Relaxed point defects in ZnCdTe2 (P-4m2)

Each is one defect in a periodic cell, named by the atoms that it adds and removes. Nearby atoms may have rearranged, and its site needn't be the most stable one. Unless it was free, the lattice is the bulk crystal's, which may come from another functional.

One Te vacancy (Cd12Te23Zn12, charge +2), relaxed in r2SCAN+rVV10:
47
Lattice="-4.4361 -8.8723 -6.3465 4.4361 -8.8723 6.3465 -8.8723 4.4361 6.3465" pbc="T T T"
Cd -7.12 -6.65 -2.83
Te -2.242 -13.333 -1.467
Te -2.229 -8.961 -1.418
Te -6.638 -8.945 -1.438
Te -6.646 -4.364 -1.414
Te -2.237 -4.363 -1.417
Zn -4.456 -13.24 0.006
Zn -4.442 -8.85 0.037
Zn 0.017 -8.848 0.023
Zn -8.869 -4.474 0.045
Zn -4.439 -4.473 0.053
Te -8.839 -6.69 1.441
Te -8.928 -2.207 1.408
Te -4.465 -11.068 1.469
Te -0.005 -11.028 1.526
Te -4.417 -6.665 1.475
Te -0.001 -6.65 1.46
Te -0.001 -2.279 1.508
Te -4.473 -2.245 1.461
Cd -6.714 -11.083 3.131
Cd -11.038 -6.68 3.131
Cd -2.278 -11.051 3.173
Cd -2.201 -6.656 3.185
Cd -6.632 -6.642 3.171
Cd -2.278 -2.261 3.158
Cd -6.695 -2.222 3.158
Cd -10.637 -2.225 3.534
Te -6.603 -13.306 4.85
Te -6.628 -8.892 4.881
Te -2.216 -8.864 4.903
Te 2.2 -8.851 4.881
Te -6.673 -4.433 4.879
Te -2.21 -4.445 4.891
Te -6.66 0.008 4.86
Zn -8.872 -8.32 5.979
Zn -8.849 3.882 5.958
Zn -4.444 -4.432 6.303
Zn -4.457 -0.028 6.328
Zn -0.013 -8.941 6.356
Zn -4.418 -8.815 6.359
Zn -8.85 -0.024 6.353
Te 0.066 -6.655 7.714
Te -4.406 -6.622 7.788
Te -4.449 -2.233 7.761
Cd -2.16 -6.675 9.455
Cd -6.597 -6.639 9.487
Cd -6.624 -2.223 9.47

One Te vacancy (Cd12Te23Zn12, charge -3, atomic moments summing to 0.5 μB), relaxed in r2SCAN+rVV10:
47
Lattice="-4.4361 -8.8723 -6.3465 4.4361 -8.8723 6.3465 -8.8723 4.4361 6.3465" pbc="T T T"
Cd -5.752 -6.24 -3.601
Cd -3.033 -6.829 -3.457
Cd -2.311 -11.096 -3.183
Te -6.62 -8.638 -1.579
Te -2.18 -13.319 -1.45
Te -2.199 -8.843 -1.479
Te -2.225 -4.553 -1.53
Te -6.638 -4.406 -1.44
Zn -4.452 -8.896 -0.073
Zn -8.78 -8.877 -0.049
Zn -8.844 -4.386 0.023
Zn -4.402 -4.387 -0.018
Zn -0.06 -4.293 -0.019
Zn -0.038 -8.934 0.084
Zn -0.301 -14.664 0.162
Te 0.003 -11.201 1.399
Te -0.043 -6.596 1.423
Te -0.017 -1.991 1.357
Te -4.383 -11.083 1.454
Te -8.884 -6.665 1.479
Te -4.482 -6.663 1.48
Te -4.473 -2.19 1.514
Te -9.141 -2.235 1.569
Cd -6.801 -2.247 3.148
Cd -6.566 -11.066 3.214
Cd 2.138 -11.107 3.191
Cd -2.105 -11.025 3.204
Cd 2.138 -6.665 3.187
Cd -2.249 -6.628 3.189
Cd -2.16 -2.082 3.186
Cd -6.695 -6.777 3.272
Te -6.56 -13.373 4.827
Te 2.256 -8.89 4.894
Te -6.669 -4.46 4.918
Te -2.204 -4.37 4.894
Te -6.643 -0.022 4.898
Te -2.244 -8.824 4.972
Te -6.819 -8.964 5.053
Zn 0.049 -4.488 6.344
Zn -8.68 -12.621 6.372
Zn -4.53 -8.931 6.378
Zn 0.06 -8.819 6.358
Zn -4.425 -4.442 6.381
Te -4.399 -6.671 7.846
Te -4.418 -2.209 7.839
Te 0.294 -6.647 7.876
Cd -2.04 -6.713 9.44

One interstitial Te atom (Cd12Te25Zn12, charge -2), relaxed in r2SCAN+rVV10:
49
Lattice="-4.4361 -8.8723 -6.3465 4.4361 -8.8723 6.3465 -8.8723 4.4361 6.3465" pbc="T T T"
Zn -4.484 -8.914 -6.175
Te -4.544 -8.832 -3.595
Cd -2.526 -6.764 -3.496
Cd -2.604 -10.96 -3.348
Cd -6.432 -6.675 -3.282
Te -2.259 -4.689 -1.642
Te -2.304 -13.053 -1.53
Te -6.622 -4.5 -1.458
Te -2.006 -8.858 -1.252
Te -6.895 -8.858 -1.129
Zn -4.353 -4.449 -0.059
Zn -4.408 -8.883 -0.045
Zn -8.861 -4.475 -0.014
Zn -4.407 -13.31 0.068
Zn 0.095 -8.866 0.195
Zn -9.016 -8.898 0.285
Te -0.085 -14.931 0.902
Te -0.14 -2.822 1.016
Te -4.385 -6.626 1.436
Te -4.444 -11.092 1.527
Te -8.908 -2.257 1.45
Te -4.355 -2.268 1.455
Te 0.124 -11.001 1.622
Te 0.083 -6.743 1.642
Te -9.026 -6.583 1.581
Cd -6.644 -6.503 3.058
Cd -6.612 -2.319 3.087
Cd -2.196 -11.126 3.197
Cd -2.228 -6.6 3.223
Cd -2.052 -2.123 3.158
Cd -6.654 -11.095 3.278
Cd 2.237 -6.59 3.433
Te -6.532 -8.711 4.766
Te -6.585 -0.157 4.844
Te -2.203 -8.873 4.916
Te -2.184 -4.368 4.933
Te -6.706 -13.333 4.982
Te 2.225 -8.903 4.996
Te -6.617 -4.426 4.952
Zn -8.822 -8.314 6.049
Zn -8.887 -0.534 6.082
Zn -4.421 -8.88 6.377
Zn -0.008 -8.889 6.41
Zn -4.397 -4.427 6.385
Te -4.37 -6.663 7.85
Te 0.044 -6.67 7.873
Te -4.493 -2.296 7.988
Cd -2.174 -6.697 9.627
Cd -6.52 -6.714 9.666

One interstitial Te atom (Cd12Te25Zn12, charge -1, atomic moments summing to 0.6 μB), loosely relaxed in r2SCAN+rVV10:
49
Lattice="-4.4361 -8.8723 -6.3465 4.4361 -8.8723 6.3465 -8.8723 4.4361 6.3465" pbc="T T T"
Te -4.52 -8.853 -3.909
Cd -2.449 -6.741 -3.379
Cd -2.484 -10.99 -3.29
Cd -6.51 -6.677 -3.208
Te -2.25 -4.614 -1.552
Te -2.274 -13.12 -1.478
Te -6.638 -4.468 -1.424
Te -2.071 -8.853 -1.32
Te -6.798 -8.864 -1.232
Zn -4.401 -8.878 -0.01
Zn -8.851 -4.449 0.031
Zn -4.389 -4.442 -0.011
Zn -4.418 -13.311 0.076
Zn 0.068 -8.858 0.114
Zn -8.955 -8.88 0.185
Te -0.087 -14.872 1.135
Te -0.086 -2.897 1.189
Te -4.442 -11.082 1.52
Te -8.977 -6.609 1.545
Te -4.4 -6.64 1.458
Te -8.911 -2.235 1.474
Te -4.363 -2.247 1.467
Te 0.072 -10.936 1.626
Te 0.058 -6.786 1.633
Cd -6.648 -6.56 3.103
Cd -6.619 -2.287 3.105
Cd -6.671 -11.067 3.238
Cd -2.225 -11.112 3.227
Cd -2.239 -6.617 3.238
Cd -2.089 -2.175 3.165
Cd 2.265 -6.589 3.36
Te -6.594 -8.755 4.832
Te -6.643 -13.323 4.92
Te -2.211 -8.87 4.938
Te -6.628 -4.426 4.929
Te -2.194 -4.394 4.95
Te -6.608 -0.112 4.858
Te 2.216 -8.89 4.952
Zn -8.853 -8.291 6.128
Zn -8.882 -0.57 6.109
Zn -8.865 4.307 6.282
Zn -4.432 -8.877 6.383
Zn -0.002 -8.882 6.412
Zn -4.416 -4.431 6.381
Te -4.403 -6.657 7.839
Te 0.04 -6.67 7.865
Te -4.475 -2.259 7.917
Cd -6.55 -6.707 9.634
Cd -2.193 -6.696 9.573

Cd in place of one Te atom (Cd13Te23Zn12, charge +4), relaxed in r2SCAN+rVV10:
48
Lattice="-4.4361 -8.8723 -6.3465 4.4361 -8.8723 6.3465 -8.8723 4.4361 6.3465" pbc="T T T"
Cd -7.173 -6.646 -2.74
Te -2.207 -13.192 -1.508
Te -6.61 -8.949 -1.436
Te -6.623 -4.349 -1.416
Te -2.191 -8.957 -1.342
Te -2.19 -4.35 -1.347
Cd -2.146 -15.515 -0.004
Zn -4.531 -13.149 0.014
Zn -4.441 -8.839 0.053
Zn -8.8 -4.463 0.088
Zn -4.438 -4.476 0.055
Te -8.738 -6.7 1.435
Te -8.941 -2.207 1.442
Te -4.441 -11.041 1.498
Te -4.401 -6.657 1.465
Te -0.019 -6.664 1.49
Te -4.469 -2.266 1.477
Te 0.026 -10.993 1.563
Te -0.006 -2.33 1.559
Cd -10.974 -6.339 2.944
Cd -6.702 -2.249 3.141
Cd -6.678 -11.069 3.159
Cd -2.255 -11.063 3.18
Cd -6.564 -6.643 3.206
Cd -2.225 -6.649 3.188
Cd -2.297 -2.239 3.177
Cd -10.612 -2.219 3.601
Te 2.231 -8.975 4.836
Te -6.579 -13.24 4.944
Te -6.583 -8.888 4.907
Te -2.22 -8.866 4.874
Te -6.636 -4.431 4.887
Te -2.209 -4.437 4.87
Te -6.612 -0.071 4.912
Zn -8.782 -8.221 5.985
Zn -8.79 3.79 6.005
Zn -0.093 -9.027 6.346
Zn -4.422 -4.379 6.289
Zn -4.403 -0.038 6.344
Zn -4.373 -8.851 6.379
Zn -8.778 -4.399 6.383
Zn -8.785 -0.059 6.388
Te -4.279 -6.604 7.738
Te -0.083 -6.655 7.798
Te -4.387 -2.226 7.785
Cd -6.497 -6.961 9.289
Cd -6.611 -2.213 9.377
Cd -2.366 -6.667 9.74

Cd in place of one Te atom (Cd13Te23Zn12, charge -4), relaxed in r2SCAN+rVV10:
48
Lattice="-4.4361 -8.8723 -6.3465 4.4361 -8.8723 6.3465 -8.8723 4.4361 6.3465" pbc="T T T"
Cd -3.12 -6.622 -3.953
Cd -2.394 -11.016 -3.098
Cd -5.804 -6.683 -3.096
Te -2.269 -8.667 -1.571
Te -2.223 -4.622 -1.6
Te -2.236 -13.273 -1.473
Te -6.732 -8.857 -1.379
Te -6.645 -4.449 -1.412
Zn -4.407 -8.919 -0.057
Zn -4.347 -4.359 -0.084
Zn -0.133 -4.423 -0.052
Zn -0.162 -8.873 -0.048
Zn -8.851 -4.328 0.001
Cd -1.05 -15.558 0.481
Zn -12.557 -4.167 0.736
Te -4.445 -11.14 1.421
Te -0.06 -11.065 1.371
Te -4.465 -6.627 1.391
Te -0.066 -6.65 1.429
Te -0.087 -2.252 1.411
Te -8.98 -6.604 1.481
Te -9.012 -2.172 1.532
Te -4.439 -2.181 1.457
Cd -6.684 -6.596 3.104
Cd -6.725 -2.186 3.108
Cd -2.208 -11.16 3.16
Cd -6.644 -11.119 3.191
Cd 2.055 -11.147 3.22
Cd -2.282 -6.664 3.157
Cd 2.066 -6.671 3.244
Cd -2.229 -2.169 3.208
Te -6.576 -13.387 4.817
Te -6.582 -8.816 4.787
Te -2.197 -8.891 4.869
Te 2.257 -8.928 4.875
Te -6.724 -4.401 4.883
Te -2.301 -4.444 4.905
Te -6.699 0.006 4.898
Zn -4.418 -8.922 6.308
Zn 0.064 -8.802 6.291
Zn 0.001 -4.548 6.295
Zn -4.519 -4.445 6.378
Zn -4.501 0 6.411
Zn -8.179 -9.162 7.008
Te -4.539 -6.685 7.795
Te 0.102 -6.679 7.863
Te -4.515 -2.238 7.879
Cd -2.207 -6.691 9.395

Cd in place of one Te atom (Cd13Te23Zn12, charge -3, atomic moments summing to 0.5 μB), relaxed in r2SCAN+rVV10:
48
Lattice="-4.4361 -8.8723 -6.3465 4.4361 -8.8723 6.3465 -8.8723 4.4361 6.3465" pbc="T T T"
Cd -3.217 -6.834 -3.674
Cd -2.435 -10.961 -3.234
Cd -5.967 -6.589 -3.059
Te -2.285 -13.188 -1.587
Te -2.244 -4.63 -1.637
Te -2.26 -8.749 -1.509
Te -6.717 -8.837 -1.383
Te -6.627 -4.37 -1.383
Zn -0.113 -4.486 -0.091
Zn -4.327 -4.36 -0.061
Zn -4.424 -8.91 -0.023
Zn -0.106 -8.92 -0.021
Zn -8.834 -4.312 0.027
Zn 0.003 -13.469 0.051
Cd -0.812 -15.792 0.602
Zn -12.258 -4.291 0.746
Te -0.15 -2.266 1.315
Te -0.009 -11.125 1.408
Te -0.065 -6.683 1.433
Te -4.459 -6.623 1.414
Te -4.441 -11.115 1.461
Te -8.954 -6.597 1.469
Te -4.456 -2.181 1.473
Te -9.123 -2.165 1.564
Cd -6.68 -6.616 3.136
Cd -6.78 -2.198 3.088
Cd -6.661 -11.083 3.206
Cd -2.191 -11.089 3.169
Cd 2.084 -6.673 3.234
Cd -2.273 -6.642 3.179
Cd -2.223 -2.152 3.204
Cd 2.136 -11.106 3.252
Te -6.494 -13.398 4.764
Te -2.221 -8.857 4.917
Te 2.285 -8.872 4.928
Te -6.636 -8.821 4.851
Te -6.705 -4.402 4.884
Te -2.252 -4.418 4.913
Te -6.683 -0.005 4.876
Zn 0.062 -8.811 6.311
Zn 0.032 -4.492 6.322
Zn -4.453 -8.908 6.373
Zn -4.485 -4.433 6.369
Zn -4.493 0.001 6.401
Te -4.48 -6.657 7.817
Te 0.218 -6.65 7.854
Te -4.503 -2.228 7.873
Cd -2.12 -6.724 9.368

Zn in place of one Te atom (Cd12Te23Zn13, charge -4), relaxed in r2SCAN+rVV10:
48
Lattice="-4.4361 -8.8723 -6.3465 4.4361 -8.8723 6.3465 -8.8723 4.4361 6.3465" pbc="T T T"
Zn -4.869 -8.567 -5.843
Cd -5.628 -6.68 -3.968
Cd -2.812 -6.632 -3.241
Te -6.648 -4.605 -1.56
Te -2.351 -13.222 -1.511
Te -6.658 -8.706 -1.548
Te -2.209 -8.826 -1.432
Te -2.167 -4.468 -1.428
Zn -4.491 -8.937 -0.057
Zn -4.473 -4.368 -0.097
Zn -8.802 -4.349 -0.057
Zn -8.773 -8.897 0.01
Zn -0.022 -8.853 0.023
Zn -0.571 -13.568 0.555
Te -4.416 -6.637 1.376
Te -4.395 -2.192 1.448
Te -4.46 -11.13 1.467
Te -0.034 -11.044 1.454
Te -8.824 -6.632 1.464
Te 0.017 -6.641 1.5
Te -0.019 -2.226 1.451
Te -8.919 -2.24 1.581
Cd -11.092 -6.563 3.134
Cd -6.635 -2.191 3.143
Cd -2.211 -11.17 3.23
Cd 2.177 -11.152 3.165
Cd -6.568 -6.747 3.188
Cd -2.258 -6.677 3.169
Cd -2.182 -2.141 3.237
Cd -6.601 -11.129 3.316
Cd 2.226 -6.655 3.269
Te -2.322 -8.892 4.91
Te 2.128 -8.938 4.861
Te -6.666 -4.439 4.887
Te -2.316 -4.436 4.894
Te -6.606 0.011 4.913
Te -6.69 -13.366 4.978
Te -6.78 -8.865 4.971
Zn -0.068 -8.808 6.321
Zn -0.082 -4.52 6.344
Zn -4.553 -8.953 6.391
Zn -4.501 -4.476 6.419
Zn -8.844 0.017 6.371
Zn -7.973 -11.02 7.003
Te 0.169 -6.674 7.829
Te -4.401 -6.7 7.861
Te -4.415 -2.242 7.879
Cd -2.038 -6.582 9.508

Zn in place of one Te atom (Cd12Te23Zn13, charge -3, atomic moments summing to 0.5 μB), relaxed in r2SCAN+rVV10:
48
Lattice="-4.4361 -8.8723 -6.3465 4.4361 -8.8723 6.3465 -8.8723 4.4361 6.3465" pbc="T T T"
Cd -5.718 -6.211 -3.582
Cd -2.835 -6.722 -3.223
Te -2.384 -13.222 -1.561
Te -6.61 -8.635 -1.583
Te -2.208 -8.862 -1.417
Te -2.174 -4.505 -1.445
Te -6.638 -4.428 -1.424
Zn -8.758 -8.89 -0.051
Zn -4.483 -8.913 -0.037
Zn -0.012 -8.839 0.026
Zn -8.854 -4.398 0.031
Zn -4.401 -4.378 -0.009
Zn -0.68 -13.451 0.505
Zn 0.436 -15.529 0.832
Te -4.451 -6.655 1.448
Te -0.008 -2.193 1.385
Te -4.459 -11.11 1.48
Te -0.052 -11.021 1.483
Te -8.813 -6.676 1.474
Te 0.004 -6.626 1.487
Te -4.411 -2.181 1.489
Te -9.027 -2.256 1.597
Cd -11.103 -6.558 3.102
Cd -6.701 -2.28 3.129
Cd 2.179 -11.175 3.17
Cd 2.23 -6.667 3.224
Cd -2.252 -6.634 3.187
Cd -2.156 -2.079 3.213
Cd -6.627 -11.121 3.294
Cd -2.23 -11.046 3.255
Cd -6.614 -6.867 3.278
Te -6.554 -13.489 4.795
Te 2.202 -8.942 4.839
Te -6.672 -4.498 4.892
Te -2.293 -4.379 4.89
Te -6.604 -0.052 4.881
Te -2.284 -8.823 4.97
Te -6.861 -8.981 5.093
Zn -8.813 -13.214 6.318
Zn 0.021 -8.822 6.343
Zn -8.838 0.019 6.337
Zn -4.557 -8.967 6.39
Zn -4.488 -4.461 6.396
Zn -0.076 -4.503 6.352
Te -4.417 -6.7 7.831
Te 0.28 -6.667 7.826
Te -4.408 -2.224 7.841
Cd -2.023 -6.77 9.375

One interstitial Zn atom (Cd24Te48Zn25, charge +2), relaxed in r2SCAN+rVV10:
97
Lattice="0 8.8723 12.693 8.8723 -13.3084 0 8.8723 13.3084 0" pbc="T T T"
Zn 4.461 -4.46 -0.001
Zn 4.545 -0.104 0.002
Zn 8.897 -0.018 0.009
Zn 13.303 -0.026 0.009
Zn 2.237 2.193 0.017
Zn 8.893 4.449 0.005
Zn 13.301 4.443 0.009
Zn 4.527 4.515 0.002
Te 8.883 2.214 1.443
Te 13.324 2.208 1.442
Te 8.844 -11.091 1.464
Te 8.876 -6.629 1.472
Te 4.451 -2.255 1.479
Te 8.89 -2.226 1.457
Te 13.309 -2.232 1.456
Te 4.484 2.206 1.474
Te 13.309 6.648 1.459
Te 4.451 6.671 1.475
Te 8.892 6.651 1.457
Te 8.88 11.064 1.467
Cd 6.644 -6.637 3.168
Cd 11.099 -6.628 3.174
Cd 6.687 -2.256 3.168
Cd 11.099 -2.22 3.176
Cd 11.105 2.216 3.182
Cd 6.687 6.673 3.165
Cd 11.099 6.653 3.18
Cd 6.648 11.063 3.158
Cd 11.097 11.063 3.178
Cd 2.224 2.218 3.293
Cd 6.844 2.203 3.324
Cd 15.374 2.206 3.314
Te 6.661 -4.447 4.905
Te 11.105 -4.429 4.894
Te 6.646 -0.055 4.911
Te 11.096 -0.006 4.889
Te 11.107 4.43 4.887
Te 2.229 4.476 4.901
Te 6.663 4.47 4.903
Te 15.552 4.465 4.902
Te 6.682 8.87 4.893
Te 11.106 8.862 4.893
Te 6.674 13.257 4.907
Te 11.094 13.271 4.901
Zn 8.889 -4.443 6.329
Zn 8.888 -0.017 6.342
Zn 13.307 -0.022 6.34
Zn 8.901 4.444 6.349
Zn 13.316 4.441 6.346
Zn 4.459 8.875 6.318
Zn 8.9 8.869 6.348
Zn 4.431 -0.012 6.371
Zn 4.449 4.421 6.356
Zn 13.314 8.862 6.352
Zn 8.885 13.298 6.37
Zn 8.887 17.731 6.366
Te 8.857 -6.648 7.799
Te 8.841 -2.232 7.799
Te 4.435 2.213 7.803
Te 8.849 2.201 7.79
Te 13.359 2.198 7.787
Te 13.315 6.645 7.806
Te 4.498 6.664 7.785
Te 8.901 6.651 7.804
Te 4.482 11.075 7.799
Te 8.895 11.08 7.804
Te 13.298 11.078 7.803
Te 8.894 15.519 7.808
Cd 11.097 -2.235 9.403
Cd 11.107 2.371 9.39
Cd 2.249 6.47 9.381
Cd 6.631 -2.218 9.512
Cd 6.644 2.237 9.516
Cd 6.701 6.638 9.522
Cd 11.109 6.649 9.528
Cd 15.519 6.636 9.52
Cd 6.691 11.09 9.515
Cd 11.097 11.082 9.532
Cd 6.687 15.539 9.524
Cd 11.103 15.515 9.531
Te 6.626 0.004 11.215
Te 11.09 0.012 11.233
Te 6.664 4.435 11.236
Te 2.231 8.833 11.233
Te 6.696 8.868 11.22
Te 11.099 8.863 11.245
Te 15.502 8.869 11.217
Te 6.686 13.309 11.223
Te 11.098 13.301 11.243
Te 6.667 17.742 11.236
Te 11.104 4.419 11.257
Te 11.103 17.744 11.26
Zn 8.777 0.093 12.69
Zn 8.87 4.447 12.686
Zn 13.337 4.439 12.689
Zn 17.657 8.782 12.685
Zn 8.87 17.725 12.691

One interstitial Cd atom (Cd25Te48Zn24, charge +2), relaxed in r2SCAN+rVV10:
97
Lattice="0 8.8723 12.693 8.8723 -13.3084 0 8.8723 13.3084 0" pbc="T T T"
Te 8.873 -11.053 1.426
Te 4.478 -2.214 1.428
Te 8.877 -2.201 1.446
Te 13.274 -2.215 1.428
Te 4.475 2.216 1.429
Te 8.876 2.208 1.447
Te 13.275 2.218 1.428
Te 4.438 6.654 1.449
Te 13.313 6.656 1.447
Te 8.874 11.036 1.418
Te 8.877 -6.601 1.479
Te 8.875 6.605 1.476
Cd 6.64 -6.638 3.169
Cd 11.112 -6.638 3.172
Cd 6.677 -2.242 3.169
Cd 11.075 -2.241 3.172
Cd 6.675 2.245 3.168
Cd 11.076 2.243 3.169
Cd 2.325 2.317 3.171
Cd 15.422 2.319 3.172
Cd 6.64 6.643 3.167
Cd 11.111 6.646 3.166
Cd 6.55 10.985 3.168
Cd 11.197 10.986 3.164
Cd 8.881 13.296 3.184
Te 6.667 -4.437 4.893
Te 11.088 -4.437 4.896
Te 6.7 0.003 4.857
Te 11.065 0.002 4.859
Te 6.666 4.441 4.891
Te 11.088 4.442 4.889
Te 2.224 4.467 4.91
Te 15.531 4.469 4.91
Te 6.656 8.839 4.915
Te 11.094 8.84 4.913
Te 6.601 13.308 4.923
Te 11.154 13.304 4.924
Zn 4.462 4.447 6.338
Zn 8.879 4.439 6.347
Zn 13.291 4.449 6.337
Zn 4.419 8.848 6.347
Zn 13.335 8.857 6.341
Zn 8.878 -8.857 6.35
Zn 8.877 -4.437 6.351
Zn 8.882 -0.002 6.367
Zn 8.877 8.851 6.359
Zn 4.67 -0.001 6.476
Zn 13.109 -0.012 6.468
Zn 8.878 13.309 6.452
Te 8.874 -6.653 7.802
Te 8.879 -2.22 7.802
Te 4.443 2.233 7.806
Te 8.878 2.218 7.801
Te 13.311 2.227 7.801
Te 4.44 6.645 7.806
Te 8.876 6.645 7.803
Te 13.309 6.651 7.801
Te 4.443 11.068 7.811
Te 8.878 11.071 7.808
Te 13.313 11.075 7.807
Te 8.876 15.548 7.812
Cd 6.678 -2.219 9.519
Cd 11.079 -2.221 9.52
Cd 6.676 2.24 9.521
Cd 11.082 2.236 9.521
Cd 2.216 6.652 9.502
Cd 6.66 6.658 9.509
Cd 11.092 6.656 9.509
Cd 15.531 6.654 9.498
Cd 6.662 11.095 9.528
Cd 11.097 11.097 9.527
Cd 6.653 15.513 9.52
Cd 11.1 15.515 9.521
Te 6.644 0.001 11.231
Te 11.106 -0.003 11.233
Te 6.661 4.445 11.23
Te 11.088 4.442 11.229
Te 2.243 8.865 11.225
Te 6.667 8.872 11.224
Te 11.085 8.873 11.221
Te 15.502 8.867 11.223
Te 6.663 13.312 11.232
Te 11.09 13.313 11.231
Te 6.638 17.752 11.227
Te 11.107 17.751 11.23
Zn 8.871 -4.44 12.578
Zn 8.874 0.217 12.577
Zn 8.871 17.522 12.565
Zn 4.457 4.426 12.686
Zn 13.29 4.423 12.687
Zn 8.875 4.473 12.68
Zn 4.465 8.876 12.674
Zn 8.878 8.879 12.683
Zn 13.283 8.876 12.676
Zn 4.458 13.322 12.689
Zn 8.877 13.276 12.681
Zn 13.295 13.325 12.688

Te in place of one Cd atom (Cd23Te49Zn24, charge +2), relaxed in r2SCAN+rVV10:
96
Lattice="0 8.8723 12.693 8.8723 -13.3084 0 8.8723 13.3084 0" pbc="T T T"
Zn 8.88 -0.001 0
Zn 8.883 4.441 0.008
Zn 13.304 4.442 0.005
Te 8.769 -11.101 1.345
Te 4.537 2.23 1.344
Te 8.879 -2.211 1.449
Te 13.3 -2.202 1.45
Te 8.857 -6.632 1.45
Te 4.454 -2.236 1.458
Te 8.877 2.218 1.451
Te 13.303 2.22 1.45
Te 8.879 6.648 1.457
Te 13.304 6.649 1.457
Te 4.454 6.69 1.456
Te 8.855 11.067 1.457
Cd 11.09 -6.565 3.112
Cd 11.092 11.01 3.115
Cd 6.64 -6.634 3.167
Cd 6.68 -2.232 3.168
Cd 11.09 -2.207 3.169
Te 2.219 2.228 3.171
Cd 6.722 2.216 3.227
Cd 11.091 2.225 3.183
Cd 15.459 2.222 3.224
Cd 6.675 6.676 3.171
Cd 11.092 6.66 3.173
Cd 6.631 11.076 3.164
Te 6.653 -4.432 4.89
Te 11.088 -4.425 4.898
Te 6.657 -0.016 4.889
Te 11.079 0.004 4.885
Te 11.087 4.446 4.886
Te 6.668 4.455 4.884
Te 15.508 4.456 4.885
Te 6.651 8.879 4.891
Te 11.086 8.875 4.908
Te 6.624 13.295 4.883
Te 2.222 4.568 4.998
Te 11.082 13.191 4.99
Zn 8.862 -4.425 6.338
Zn 13.274 0.01 6.35
Zn 4.441 8.886 6.338
Zn 8.856 8.874 6.347
Zn 13.317 8.87 6.342
Zn 4.518 0.007 6.408
Zn 8.882 0.006 6.352
Zn 4.537 4.427 6.411
Zn 8.89 4.442 6.353
Zn 13.284 4.442 6.354
Zn 17.647 4.427 6.404
Zn 8.757 13.322 6.4
Te 8.869 -6.646 7.797
Te 8.867 -2.216 7.794
Te 4.433 2.215 7.828
Te 8.867 2.222 7.797
Te 13.303 2.222 7.799
Te 4.437 6.666 7.797
Te 8.87 6.662 7.799
Te 13.307 6.662 7.8
Te 4.434 11.096 7.793
Te 8.87 11.094 7.805
Te 13.297 11.084 7.804
Te 8.865 15.523 7.826
Cd 6.661 -2.207 9.504
Cd 11.088 -2.211 9.491
Cd 6.679 2.23 9.529
Cd 11.084 2.261 9.503
Cd 2.217 6.616 9.508
Cd 6.664 6.645 9.513
Cd 11.088 6.666 9.512
Cd 15.516 6.653 9.516
Cd 6.635 11.096 9.511
Cd 11.085 11.096 9.529
Cd 6.619 15.542 9.531
Cd 11.085 15.519 9.547
Te 6.65 -0.003 11.238
Te 11.093 0.01 11.207
Te 6.648 4.442 11.237
Te 11.089 4.451 11.231
Te 2.219 8.869 11.203
Te 6.656 8.877 11.232
Te 11.086 8.877 11.231
Te 15.523 8.889 11.233
Te 6.661 13.306 11.24
Te 11.092 13.303 11.245
Te 11.087 17.742 11.244
Te 6.654 17.755 11.236
Zn 8.89 0.101 12.628
Zn 4.425 8.768 12.626
Zn 4.425 13.433 12.626
Zn 8.887 22.069 12.625
Zn 4.436 4.408 12.686
Zn 8.873 4.465 12.673
Zn 13.305 4.476 12.675
Zn 13.294 8.877 12.689
Zn 8.868 17.715 12.686

Te in place of one Zn atom (Cd24Te49Zn23, charge +2), relaxed in r2SCAN+rVV10:
96
Lattice="0 8.8723 12.693 8.8723 -13.3084 0 8.8723 13.3084 0" pbc="T T T"
Zn 8.872 -0.002 0.024
Te 8.872 13.314 0.027
Zn 4.567 -0.005 0.094
Zn 13.18 -0.009 0.085
Te 13.301 2.229 1.447
Te 13.315 6.652 1.45
Te 8.878 -6.59 1.465
Te 4.444 -2.236 1.455
Te 8.869 -2.206 1.462
Te 13.295 -2.24 1.454
Te 4.448 2.229 1.456
Te 8.873 2.205 1.464
Te 4.442 6.646 1.454
Te 8.88 6.594 1.467
Te 8.883 -10.781 1.602
Te 8.87 10.79 1.602
Cd 6.651 -6.643 3.165
Cd 11.105 -6.643 3.166
Cd 6.666 -2.209 3.184
Cd 11.071 -2.209 3.184
Cd 6.671 2.228 3.185
Cd 11.082 2.228 3.179
Cd 15.428 2.235 3.241
Cd 6.652 6.644 3.168
Cd 11.109 6.643 3.168
Cd 11.186 11.077 3.249
Cd 2.326 2.234 3.256
Cd 6.543 11.078 3.255
Te 6.652 -4.431 4.881
Te 11.098 -4.432 4.883
Te 6.653 0.007 4.883
Te 11.092 0.009 4.883
Te 6.665 4.44 4.889
Te 11.089 4.438 4.886
Te 2.231 4.471 4.911
Te 15.524 4.467 4.906
Te 6.653 8.842 4.911
Te 11.094 8.842 4.909
Te 6.663 13.314 4.901
Te 11.083 13.309 4.903
Zn 8.875 -4.426 6.305
Zn 4.455 0.014 6.343
Zn 8.872 0.032 6.326
Zn 13.291 0.016 6.342
Zn 4.464 4.437 6.345
Zn 8.879 4.44 6.341
Zn 13.29 4.44 6.343
Zn 4.425 8.865 6.347
Zn 13.323 8.874 6.342
Zn 8.877 17.718 6.343
Zn 8.876 8.864 6.36
Zn 8.873 13.3 6.374
Te 8.875 -6.647 7.768
Te 8.873 -2.213 7.768
Te 4.439 2.222 7.793
Te 8.875 2.225 7.797
Te 13.312 2.226 7.792
Te 8.874 6.648 7.802
Te 4.459 6.653 7.802
Te 13.292 6.662 7.797
Te 4.462 11.093 7.783
Te 8.877 11.081 7.802
Te 13.289 11.093 7.783
Te 8.876 15.522 7.807
Cd 6.657 -2.091 9.435
Cd 11.092 -2.079 9.429
Cd 2.215 6.532 9.441
Cd 15.536 6.52 9.437
Cd 6.656 2.248 9.496
Cd 11.095 2.255 9.494
Cd 6.67 6.647 9.52
Cd 11.081 6.643 9.516
Cd 6.664 11.105 9.515
Cd 11.089 11.106 9.517
Cd 6.649 15.5 9.5
Cd 11.103 15.502 9.5
Te 2.44 8.884 11.084
Te 15.3 8.866 11.075
Te 6.644 0.028 11.231
Te 11.116 0.035 11.231
Te 6.661 4.439 11.234
Te 11.09 4.44 11.237
Te 6.68 8.878 11.222
Te 11.064 8.873 11.221
Te 6.665 13.307 11.234
Te 11.089 13.31 11.235
Te 6.644 17.715 11.238
Te 11.111 17.722 11.234
Zn 8.882 0.185 12.591
Zn 8.882 17.566 12.599
Zn 4.462 4.418 12.687
Zn 13.293 4.409 12.691
Zn 8.874 4.482 12.679
Zn 4.466 13.318 12.689
Zn 8.876 13.263 12.686
Zn 13.294 13.324 12.685
